Relaxed surfaces of Sc5S7 (C2/m)

Miller indices refer to the conventional cell with roughly a = 11.9 Å, b = 3.5 Å, c = 10.9 Å, beta = 104.3°. A slab's termination, or an adsorbate's site, needn't be the most stable one. Unless it was free, the lattice is the bulk crystal's, which may come from another functional.

A (31-1) slab (28 S and 20 Sc atoms), relaxed in PBEsol:
48
Lattice="7.9712 0 0 3.6056 10.6312 0 0 0 24.5428" pbc="T T F"
S 4.872 2.421 7.228
Sc 2.446 2.441 8.038
S 8.167 3.933 8.043
S 8.209 0.809 8.108
S 3.258 5.145 8.207
Sc 5.716 4.546 8.253
Sc 5.697 0.379 8.411
S 6.816 10.488 8.474
S 6.501 6.999 8.576
Sc 8.986 6.271 8.669
S 10.125 8.634 8.908
Sc 4.686 9.179 9.149
Sc 7.88 2.371 10.243
S 2.441 2.671 10.43
S 5.826 4.119 10.681
S 5.776 0.955 10.796
Sc 3.402 4.954 10.763
Sc 3.295 0.393 10.956
S 9.065 5.828 11.014
Sc 6.669 6.571 11.122
S 4.242 7.358 11.245
S 4.39 10.554 11.177
Sc 10.221 9.089 11.58
S 7.684 8.804 11.754
S 8.053 2.878 12.789
Sc 5.516 2.594 12.963
S 3.523 4.324 13.298
S 3.375 1.128 13.366
Sc 9.067 5.111 13.421
S 6.671 5.855 13.529
Sc 0.865 0.658 13.587
S 6.355 0.096 13.747
Sc 4.363 6.729 13.78
S 9.91 7.563 13.861
S 5.324 9.011 14.113
Sc 7.856 9.311 14.3
Sc 3.079 2.504 15.394
S 5.611 3.048 15.635
Sc 6.75 5.412 15.874
S 9.235 4.683 15.967
Sc 6.434 0.672 16.132
S 0.949 1.195 16.069
S 4.507 6.537 16.336
Sc 10.02 7.136 16.29
S 3.922 0.243 16.435
S 7.569 7.75 16.5
Sc 5.319 9.241 16.505
S 10.864 9.261 17.315

A (001) slab (7 S and 5 Sc atoms), relaxed in PBEsol with the first 4 atoms held:
12
Lattice="3.5388 0 0 -1.7694 5.9466 0 0 0 24.0366" pbc="T T F"
S 1.769 1.758 10.262
Sc 0 3.066 11.707
S 1.769 4.903 12.006
S 1.769 1.919 13.466
S 0 1.178 7.307
Sc 1.769 2.725 8.036
S 0 4.327 8.905
Sc 0 0.034 9.613
Sc 0 0.221 14.306
S 0 4.642 15.212
Sc 1.769 2.94 15.732
S 0 1.433 16.518

A (101) slab (21 S and 15 Sc atoms), relaxed in PBEsol with the first 12 atoms held:
36
Lattice="3.5388 0 0 0 18.0295 0 0 0 24.8229" pbc="T T F"
S 1.769 16.921 10.945
S 0 2.183 11.182
S 0 5.456 11.754
Sc 1.769 7.274 12.164
Sc 1.769 14.535 12.32
Sc 0 0 12.411
S 0 9.015 12.411
Sc 1.769 3.494 12.503
Sc 1.769 10.755 12.659
S 0 12.574 13.069
S 0 15.847 13.641
S 1.769 1.108 13.878
S 1.769 15.441 7.607
S 0 11.641 7.696
S 1.769 0.721 8.272
S 1.769 4.3 8.577
Sc 0 2.408 8.735
Sc 1.769 13.19 8.659
Sc 0 16.622 8.925
Sc 0 5.967 9.309
S 1.769 7.863 9.392
Sc 0 9.878 9.482
S 0 14.311 10.318
S 1.769 11.345 10.377
S 1.769 6.684 14.446
S 0 3.719 14.505
Sc 0 8.152 15.34
S 1.769 10.167 15.43
Sc 0 12.062 15.514
Sc 0 1.408 15.898
Sc 0 15.621 16.088
Sc 1.769 4.839 16.164
S 1.769 13.729 16.245
S 1.769 17.308 16.551
S 0 6.389 17.127
S 1.769 2.588 17.216

A (31-3) slab (35 S and 25 Sc atoms), relaxed in PBEsol:
60
Lattice="7.9712 0 0 -1.1076 12.241 0 0 0 25.5958" pbc="T T F"
S 2.025 9.322 7.332
S 2.108 0.818 7.428
S 6.665 7.717 7.801
Sc 4.313 8.702 7.919
S 3.565 6.321 8.082
Sc 1.129 7.062 8.144
Sc -0.006 0.134 8.436
S 4.508 11.8 8.355
S 0.348 4.597 8.515
Sc 5.908 5.312 8.529
S 4.783 3.108 8.615
Sc 2.109 11.359 8.846
Sc 2.321 2.776 9.102
S -0.175 10.641 9.828
S 0.105 1.804 10.156
S 4.272 9.036 10.254
Sc 5.55 1.438 10.357
Sc 6.737 8.332 10.357
S 1.096 7.433 10.505
Sc 3.448 6.62 10.686
S 3.143 0.924 10.807
S 5.915 5.887 10.913
S 2.49 4.315 11.114
Sc -0.054 4.152 11.357
Sc -0.088 12.137 11.982
S 5.3 11.959 12.117
S 5.735 3.048 12.378
S 1.862 10.342 12.493
Sc 4.333 9.629 12.664
Sc 3.258 2.643 12.798
S 6.69 8.763 12.798
Sc 1.075 7.898 12.932
S 3.547 7.184 13.103
S 0.781 2.237 13.218
S 0.109 5.567 13.479
Sc 5.497 5.389 13.613
Sc 6.57 1.133 14.239
S 4.025 0.97 14.482
S -0.507 11.639 14.683
S 3.373 4.361 14.789
Sc 1.961 10.907 14.91
S 4.313 10.094 15.09
Sc 0.966 3.847 15.239
Sc 6.643 9.195 15.239
S 1.136 8.491 15.341
S 6.411 3.482 15.44
S 5.583 6.885 15.768
Sc 4.195 2.51 16.493
Sc 3.299 6.168 16.75
S 1.733 2.177 16.981
S 6.168 0.689 17.081
Sc -0.5 12.215 17.067
Sc 6.522 5.151 17.16
S 0.9 5.726 17.241
Sc 4.279 10.464 17.451
S 1.844 11.205 17.513
Sc 1.095 8.824 17.677
S 6.714 9.81 17.795
S 4.408 4.467 18.168
S 3.384 8.204 18.264

A (001) slab (7 S and 5 Sc atoms), relaxed in PBEsol with the first 4 atoms held:
12
Lattice="3.5388 0 0 -1.7694 5.9466 0 0 0 24.0525" pbc="T T F"
S 1.769 4.903 10.262
S 1.769 1.919 11.723
Sc 0 0.207 12.461
S 0 4.6 13.283
S 0 4.372 7.314
Sc 1.769 5.892 8.033
S 1.769 1.727 8.41
Sc 0 3.159 9.557
Sc 1.769 2.947 14.096
S 0 1.303 14.895
Sc 0 5.545 15.574
S 1.769 4.066 16.393

A (20-3) slab (56 S and 40 Sc atoms), relaxed in PBEsol:
96
Lattice="7.0777 0 0 1.7694 18.4861 0 0 0 28.536" pbc="T T F"
S 1.769 17.538 7.732
S 5.311 17.538 7.728
S 5.312 2.556 7.883
S 7.076 13.915 7.912
S 3.542 13.955 7.949
S 3.533 10.51 8.558
S 7.08 10.503 8.559
Sc 7.076 16.211 8.91
S 3.574 6.897 8.989
S 7.04 6.896 8.989
Sc 3.542 16.288 8.964
Sc 3.692 1.084 9.093
Sc 6.927 1.084 9.097
Sc 1.768 8.806 9.126
Sc 5.307 8.824 9.13
Sc 5.303 12.638 9.131
Sc 1.776 12.659 9.137
Sc 5.308 4.818 9.404
Sc 1.768 5.358 9.805
S 3.359 3.46 10.172
S 7.254 3.458 10.18
S 1.772 0.179 10.567
S 1.763 15.293 10.556
S 5.316 15.298 10.562
S 5.307 0.06 10.654
S 3.543 12.389 11.13
S 7.074 12.391 11.126
S 1.767 9.049 11.594
S 5.308 9.072 11.593
S 5.308 5.709 11.99
S 1.769 5.754 12.232
Sc 3.536 14.714 12.251
Sc 7.082 14.72 12.263
Sc 3.518 0.262 12.686
Sc 7.099 0.261 12.692
Sc 3.564 3.901 12.655
Sc 7.054 3.901 12.662
Sc 1.768 11.394 12.651
Sc 5.31 11.412 12.666
Sc 3.558 7.588 12.776
Sc 7.056 7.582 12.769
S 5.307 2.151 13.123
S 1.771 2.172 13.166
S 3.539 16.986 13.402
S 7.078 16.987 13.42
S 1.774 13.716 13.835
S 5.305 13.763 13.858
S 3.539 10.659 14.26
S 7.077 10.691 14.276
S 1.765 7.635 14.701
S 5.311 7.588 14.678
S 3.539 4.364 15.116
S 7.078 4.365 15.134
S 3.54 0.714 15.413
S 7.076 0.693 15.37
Sc 1.749 2.603 15.844
Sc 5.329 2.603 15.85
Sc 3.561 13.769 15.767
Sc 7.058 13.763 15.759
Sc 5.306 9.939 15.87
Sc 1.771 9.957 15.885
Sc 7.053 17.45 15.881
Sc 3.563 17.45 15.874
Sc 3.534 6.631 16.273
Sc 7.08 6.637 16.285
S 1.769 15.597 16.304
S 5.308 15.642 16.546
S 1.771 12.302 16.942
S 5.308 12.279 16.943
S 3.542 8.96 17.41
S 7.073 8.962 17.406
S 3.54 2.804 17.882
S 7.075 2.685 17.969
S 1.775 6.058 17.98
S 5.301 6.053 17.974
S 3.362 17.892 18.355
S 7.257 17.891 18.364
Sc 1.771 15.993 18.731
Sc 5.308 16.532 19.132
Sc 1.92 1.781 19.439
Sc 5.155 1.781 19.443
Sc 1.763 8.692 19.399
Sc 5.314 8.713 19.405
Sc 1.771 12.545 19.409
Sc 5.309 12.527 19.406
S 3.576 14.455 19.547
S 7.043 14.454 19.547
Sc 3.54 5.139 19.626
Sc 7.075 5.063 19.572
S 3.536 10.848 19.977
S 7.083 10.841 19.978
S 3.54 7.436 20.624
S 7.075 7.396 20.587
S 3.535 0.308 20.653
S 1.77 3.813 20.804
S 5.306 3.813 20.808

A (513) slab (49 S and 35 Sc atoms), relaxed in PBEsol:
84
Lattice="10.6599 0 0 -3.3511 13.3734 0 0 0 25.6927" pbc="T T F"
S 9.442 1.352 7.413
S 6.407 3.943 7.61
S 6.322 8.563 7.671
S 1.695 9.925 7.752
Sc 4.049 9.268 8.144
Sc 8.777 3.602 8.259
Sc 1.033 1.428 8.394
S -2.629 12.074 8.39
Sc -0.382 11.054 8.593
S 0.602 3.877 8.849
S 8.661 6.023 8.79
Sc 6.217 6.218 8.832
S 6.464 0.047 8.957
S 3.369 2.276 8.987
S 3.527 7.147 9.256
Sc 5.832 2.389 9.534
Sc 8.871 0.108 9.573
Sc 1.21 8.238 9.572
S -1.109 9.073 9.662
Sc 7.204 9.948 9.668
S 4.763 10.766 9.99
Sc 2.716 4.69 10.058
S 8.285 2.556 10.435
S 5.237 4.615 10.585
S 0.23 12.271 10.596
S 0.454 1.096 10.69
S 0.713 6.162 11.004
Sc -1.69 7.004 10.986
S 6.573 7.781 11.026
Sc 2.721 12.261 11.173
Sc 2.953 1.234 11.315
Sc -0.19 3.618 11.421
Sc 4.254 8.645 11.455
S 1.862 9.569 11.588
S 5.394 1.377 11.952
S 7.89 11.014 12.03
S 4.871 13.261 12.146
S 2.273 3.488 12.175
S 8.423 4.991 12.529
Sc 6.009 5.839 12.572
Sc -0.281 10.93 12.723
Sc 0 0 12.846
S 3.654 6.687 12.846
Sc 7.59 2.443 12.97
Sc 1.3 7.534 13.121
S -1.114 8.383 13.164
S 2.438 0.113 13.547
S 5.036 9.886 13.518
S -0.581 2.359 13.663
S 1.915 11.996 13.741
S 5.447 3.805 14.105
Sc 3.054 4.728 14.237
Sc 7.499 9.756 14.272
Sc 4.355 12.14 14.378
Sc 4.588 1.113 14.519
S 0.736 5.592 14.667
Sc 8.999 6.369 14.707
S 6.596 7.211 14.689
S 6.855 12.277 15.003
S 7.079 1.102 15.096
S 2.072 8.758 15.107
S -0.976 10.818 15.258
Sc 4.592 8.683 15.635
S 2.545 2.607 15.702
Sc 0.105 3.425 16.024
S 8.418 4.3 16.031
Sc 6.099 5.135 16.121
Sc -1.562 13.265 16.12
Sc 1.477 10.984 16.158
S 3.782 6.227 16.436
S 3.94 11.098 16.706
S 0.845 13.327 16.736
S 6.707 9.496 16.844
Sc 1.092 7.155 16.861
S -1.352 7.35 16.903
Sc 7.691 2.32 17.099
S 9.938 1.299 17.302
Sc 6.276 11.946 17.299
Sc -1.468 9.771 17.433
Sc 3.26 4.106 17.549
S 5.613 3.449 17.941
S 0.987 4.811 18.021
S 0.902 9.43 18.083
S -2.133 12.021 18.279

A (10-1) slab (42 S and 30 Sc atoms), relaxed in PBEsol with the first 28 atoms held:
72
Lattice="7.0777 0 0 0 14.0339 0 0 0 28.3714" pbc="T T F"
S 1.769 3.118 11.94
S 5.308 3.118 11.94
Sc 1.769 10.135 11.94
Sc 5.308 10.135 11.94
S 0 0.183 12.942
S 3.539 0.183 12.942
S 0 8.579 12.918
S 3.539 8.579 12.918
Sc 1.769 6.631 12.958
Sc 5.308 6.631 12.958
Sc 0 2.721 13.653
Sc 3.539 2.721 13.653
S 0 5.201 14.15
S 3.539 5.201 14.15
S 1.769 11.172 14.222
S 5.308 11.172 14.222
Sc 1.769 13.651 14.718
Sc 5.308 13.651 14.718
S 1.769 2.156 15.429
S 5.308 2.156 15.429
Sc 0 9.742 15.413
Sc 3.539 9.742 15.413
S 1.769 7.793 15.454
S 5.308 7.793 15.454
Sc 0 6.237 16.431
Sc 3.539 6.237 16.431
S 0 13.254 16.431
S 3.539 13.254 16.431
S 1.678 11.313 7.385
S 5.402 11.317 7.391
S 0 7.202 7.527
Sc 0.001 9.539 8.295
Sc 0.005 12.728 8.36
S 1.767 4.096 8.485
S 5.311 4.098 8.486
Sc 3.539 10.621 8.839
Sc 1.644 6.403 9.249
Sc 5.435 6.404 9.251
S 7.076 0.897 9.49
S 3.537 0.889 9.573
S 1.91 8.884 9.755
S 5.169 8.885 9.755
Sc 0 3.394 10.095
Sc 3.539 3.383 10.083
S 0.006 11.83 10.721
S 3.538 5.992 10.919
S 0.001 5.954 11.021
S 3.541 11.828 10.991
Sc 1.808 13.982 11.11
Sc 5.267 13.987 11.109
Sc 3.58 2.386 17.263
Sc 7.039 2.39 17.262
S 5.306 4.544 17.38
S 1.768 10.419 17.35
S 5.309 10.381 17.452
S 1.763 4.543 17.65
Sc 1.769 12.978 18.277
Sc 5.308 12.989 18.288
S 3.678 7.488 18.616
S 6.937 7.488 18.616
S 5.31 1.45 18.799
S 1.771 1.442 18.881
Sc 0.126 9.969 19.122
Sc 3.412 9.969 19.12
Sc 5.308 5.751 19.533
S 0.003 12.276 19.887
S 3.536 12.275 19.885
Sc 1.765 3.645 20.011
Sc 1.768 6.833 20.077
S 1.769 9.171 20.845
S 0.091 5.06 20.986
S 3.445 5.055 20.981

A (10-2) slab (28 S and 20 Sc atoms), relaxed in PBEsol with the first 14 atoms held:
48
Lattice="3.5388 0 0 0 23.606 0 0 0 26.1614" pbc="T T F"
Sc 0 15.173 11.749
Sc 1.769 18.449 11.945
Sc 0 22.329 12.789
S 1.769 4.162 12.87
S 1.769 7.755 13.016
S 0 11.058 12.991
Sc 0 2.351 13.182
S 1.769 14.154 13.182
S 1.769 20.553 13.348
S 0 17.25 13.372
S 1.769 0.54 13.493
Sc 0 5.979 13.574
Sc 1.769 9.86 14.418
Sc 0 13.135 14.614
S 1.769 11.524 7.347
S 1.769 18.444 7.429
S 1.769 15.094 7.527
S 1.769 7.986 7.822
Sc 0 9.693 7.821
Sc 0 13.353 7.801
S 0 21.944 7.782
Sc 0 17.024 8.499
Sc 1.769 20.468 8.827
Sc 0 23.522 9.599
S 0 13.102 10.244
S 0 2.35 10.278
S 0 9.697 10.279
S 0 19.28 10.304
Sc 1.769 4.159 10.435
S 0 5.955 10.426
Sc 1.769 7.764 10.381
S 1.769 16.391 10.411
S 1.769 22.432 10.845
Sc 1.769 11.468 11.183
Sc 1.769 16.916 15.354
S 0 2.553 15.515
S 1.769 5.456 15.624
S 1.769 11.906 15.832
Sc 1.769 20.629 15.815
S 0 8.745 15.904
Sc 1.769 0.922 16.147
S 0 15.338 16.073
S 0 22.524 16.092
S 0 18.885 16.217
Sc 1.769 7.377 17.123
Sc 0 4.181 17.376
S 1.769 2.611 18.164
S 0 6.397 18.552

A (311) slab (35 S and 25 Sc atoms), relaxed in PBEsol:
60
Lattice="7.9712 0 0 0.3476 11.4874 0 0 0 26.7047" pbc="T T F"
S 7.03 5.442 7.416
S 3.644 10.263 8.086
Sc 4.879 6.174 8.25
S 7.883 0.483 8.358
S 2.53 6.741 8.369
S 4.808 1.907 8.503
Sc 5.907 11.101 8.53
Sc 2.362 1.022 8.617
S 1.63 3.365 8.586
Sc 7.138 3.283 8.972
Sc 8.152 7.116 9
S 5.804 8.07 9.494
S 4.936 4.531 10.034
Sc 2.446 4.992 10.264
Sc 3.631 9.409 10.538
S 1.082 9.048 10.565
S 8.048 5.534 10.807
S 5.805 10.983 10.915
Sc 0.365 11.434 10.915
S 2.487 0.52 11.007
Sc 4.611 2.083 11.175
S 7.171 2.314 11.282
Sc 5.789 6.437 11.56
S 3.307 7.004 11.885
S 2.597 3.434 12.349
Sc 0.164 4.049 12.832
S 6.799 8.123 13.073
Sc 1.367 8.442 13.096
S 3.478 9.913 13.259
S 5.788 4.725 13.352
Sc 5.962 10.469 13.352
S 0.475 11.024 13.446
Sc 2.239 1.008 13.609
S 4.778 1.327 13.632
Sc 3.442 5.4 13.872
S 1.009 6.015 14.355
S 0.298 2.446 14.82
Sc 5.788 3.013 15.145
S 4.406 7.136 15.422
Sc 6.965 7.367 15.53
S 1.119 8.929 15.698
Sc 3.588 9.503 15.79
S 6.119 9.954 15.79
S 3.529 3.916 15.897
S 2.523 0.401 16.14
Sc 7.946 0.041 16.167
Sc 1.16 4.457 16.441
S 6.641 4.919 16.67
S 5.773 1.379 17.21
Sc 3.425 2.334 17.704
Sc 4.439 6.167 17.733
S 1.976 6.085 18.118
Sc 1.244 8.428 18.087
S 6.769 7.542 18.202
Sc 6.018 9.836 18.175
S 1.076 2.708 18.335
S 3.694 8.967 18.347
Sc 6.698 3.275 18.455
S 8.28 10.674 18.618
S 4.547 4.008 19.288

A (51-5) slab (49 S and 35 Sc atoms), relaxed in PBEsol with the first 30 atoms held:
84
Lattice="10.6599 0 0 5.1324 13.0618 0 0 0 26.1825" pbc="T T F"
S 2.431 2.12 11.086
Sc 4.924 2.677 11.348
Sc 14.473 10.656 11.38
Sc 6.866 12.792 11.529
Sc 11.282 7.71 11.561
S 13.776 8.266 11.823
S 4.185 5.06 12.184
S 6.237 10.312 12.163
S 7.033 1.229 12.347
Sc 6.635 5.77 12.255
S 9.084 6.48 12.326
S 9.201 12.301 12.255
S 10.154 3.274 12.687
Sc 1.987 3.831 12.949
Sc 11.536 11.811 12.982
Sc 9.456 0.884 13.13
Sc 8.345 8.864 13.162
S 10.839 9.42 13.424
S 11.908 6.214 13.786
S 13.96 11.466 13.764
S 1.131 0.393 13.857
S 4.096 2.383 13.949
Sc 3.698 6.924 13.857
S 6.147 7.634 13.927
S 7.217 4.428 14.289
Sc 9.71 4.985 14.551
Sc 8.599 12.965 14.583
Sc 6.519 2.038 14.732
Sc 5.408 10.018 14.764
S 7.902 10.574 15.026
S 7.266 8.245 7.605
S 10.317 10.615 7.582
S 13.331 12.923 7.682
Sc 9.682 8.328 8.371
Sc 12.643 10.567 8.357
S 4.236 4.742 8.543
S 9.236 5.848 8.502
Sc 6.751 5.946 8.63
Sc 15.627 12.893 8.568
S 10.545 2.5 8.734
S 4.443 10.303 8.895
S 12.167 8.049 9.017
S 7.32 12.068 9.088
Sc 2.053 3.533 9.159
S 5.183 1.129 9.344
Sc 6.732 9.582 9.626
Sc 9.723 11.772 9.784
Sc 7.552 0.933 9.868
Sc 3.44 6.531 10.069
S 7.095 3.896 10.396
S 5.898 7.312 10.429
Sc 9.569 4.461 10.485
S 9.142 9.252 10.598
S 12.167 11.447 10.571
S 11.988 5.266 10.721
S 9.927 0.086 10.868
S 11.011 12.639 15.277
S 9.028 7.375 15.413
S 8.843 1.488 15.482
S 13.859 8.872 15.503
S 11.854 3.572 15.572
Sc 11.433 8.028 15.576
Sc 6.845 6.192 15.98
S 4.344 5.59 16.066
Sc 0.568 1.131 16.244
Sc 3.69 3.12 16.216
S 4.988 11.713 16.699
S 2.972 0.79 16.953
Sc 8.564 9.29 17.004
S 5.859 2.606 17.143
S 8.637 4.705 17.176
S 10.917 9.969 17.184
Sc 13.232 10.926 17.156
S 6.246 8.219 17.409
Sc 3.699 7.567 17.517
Sc 10.143 12.371 17.615
Sc 8.205 2.063 17.715
Sc 10.932 4.421 17.694
S 12.072 6.62 17.715
S 10.589 2.143 18.534
Sc 5.818 10.335 18.501
S 12.433 12.857 18.523
S 8.145 11.029 18.756
S 14.167 9.576 19.027
